Relaxed crystal structures

FeCo6In3 (P21/m), relaxed in r2SCAN:
{"group": "P2_1/m", "cell": {"a": 7.439, "b": 4.208, "c": 9.026, "beta": 105.03}, "sites": [["Fe", "2e", 0.0445, 0.25, 0.4016], ["Co", "2e", 0.1242, 0.25, 0.6836], ["Co", "2e", 0.3125, 0.25, 0.2938], ["Co", "2e", 0.5694, 0.25, 0.8943], ["Co", "2e", 0.78, 0.25, 0.52], ["Co", "2e", 0.8534, 0.25, 0.7996], ["Co", "2e", 0.9647, 0.25, 0.1144], ["In", "2e", 0.2415, 0.25, -0.0071], ["In", "2e", 0.4486, 0.25, 0.5971], ["In", "2e", 0.652, 0.25, 0.2067]]}

FeRh6In3 (P21/m), relaxed in r2SCAN:
{"group": "P2_1/m", "cell": {"a": 7.576, "b": 4.489, "c": 9.551, "beta": 108.15}, "sites": [["Fe", "2e", 0.0469, 0.25, 0.4093], ["Rh", "2e", 0.1396, 0.25, 0.6893], ["Rh", "2e", 0.3257, 0.25, 0.3098], ["Rh", "2e", 0.5494, 0.25, 0.9105], ["Rh", "2e", 0.7664, 0.25, 0.5094], ["Rh", "2e", 0.8559, 0.25, 0.8147], ["Rh", "2e", 0.9489, 0.25, 0.1338], ["In", "2e", 0.2239, 0.25, 0.0049], ["In", "2e", 0.4611, 0.25, 0.6084], ["In", "2e", 0.6417, 0.25, 0.2095]]}

Rh7In3 (P21/m), relaxed in r2SCAN:
{"group": "P2_1/m", "cell": {"a": 7.49, "b": 4.508, "c": 9.885, "beta": 111.9}, "sites": [["Rh", "2e", 0.0359, 0.25, 0.4329], ["Rh", "2e", 0.1138, 0.25, 0.7177], ["Rh", "2e", 0.3343, 0.25, 0.3177], ["Rh", "2e", 0.5374, 0.25, 0.9176], ["Rh", "2e", 0.7552, 0.25, 0.541], ["Rh", "2e", 0.8395, 0.25, 0.8296], ["Rh", "2e", 0.9508, 0.25, 0.1362], ["In", "2e", 0.2261, 0.25, 0.0164], ["In", "2e", 0.4355, 0.25, 0.6127], ["In", "2e", 0.6554, 0.25, 0.2249]]}

FeCo6Al3 (P21/m), relaxed in r2SCAN:
{"group": "P2_1/m", "cell": {"a": 6.958, "b": 4.018, "c": 8.528, "beta": 106.04}, "sites": [["Fe", "2e", 0.0481, 0.25, 0.4003], ["Co", "2e", 0.1401, 0.25, 0.6964], ["Co", "2e", 0.3393, 0.25, 0.2968], ["Co", "2e", 0.5545, 0.25, 0.8983], ["Co", "2e", 0.7582, 0.25, 0.5072], ["Co", "2e", 0.8482, 0.25, 0.8028], ["Co", "2e", 0.9569, 0.25, 0.1011], ["Al", "2e", 0.2539, 0.25, -0.003], ["Al", "2e", 0.4483, 0.25, 0.6], ["Al", "2e", 0.6504, 0.25, 0.2016]]}

FeRh6Al3 (P21/m), relaxed in r2SCAN:
{"group": "P2_1/m", "cell": {"a": 7.671, "b": 4.061, "c": 8.789, "beta": 100.23}, "sites": [["Fe", "2e", 0.0497, 0.25, 0.3957], ["Rh", "2e", 0.1748, 0.25, 0.7166], ["Rh", "2e", 0.3632, 0.25, 0.3129], ["Rh", "2e", 0.5487, 0.25, 0.8971], ["Rh", "2e", 0.7367, 0.25, 0.4863], ["Rh", "2e", 0.8601, 0.25, 0.7818], ["Rh", "2e", 0.9289, 0.25, 0.0906], ["Al", "2e", 0.2458, 0.25, 0.0213], ["Al", "2e", 0.4532, 0.25, 0.6025], ["Al", "2e", 0.6422, 0.25, 0.1906]]}

FeCo6Zn3 (P21/m), relaxed in r2SCAN:
{"group": "P2_1/m", "cell": {"a": 6.96, "b": 4.038, "c": 8.568, "beta": 106.08}, "sites": [["Fe", "2e", 0.0483, 0.25, 0.4011], ["Co", "2e", 0.1387, 0.25, 0.6955], ["Co", "2e", 0.3366, 0.25, 0.2961], ["Co", "2e", 0.5568, 0.25, 0.8993], ["Co", "2e", 0.7603, 0.25, 0.5097], ["Co", "2e", 0.8494, 0.25, 0.8042], ["Co", "2e", 0.9566, 0.25, 0.1031], ["Zn", "2e", 0.2482, 0.25, -0.0033], ["Zn", "2e", 0.4485, 0.25, 0.5993], ["Zn", "2e", 0.6509, 0.25, 0.2042]]}
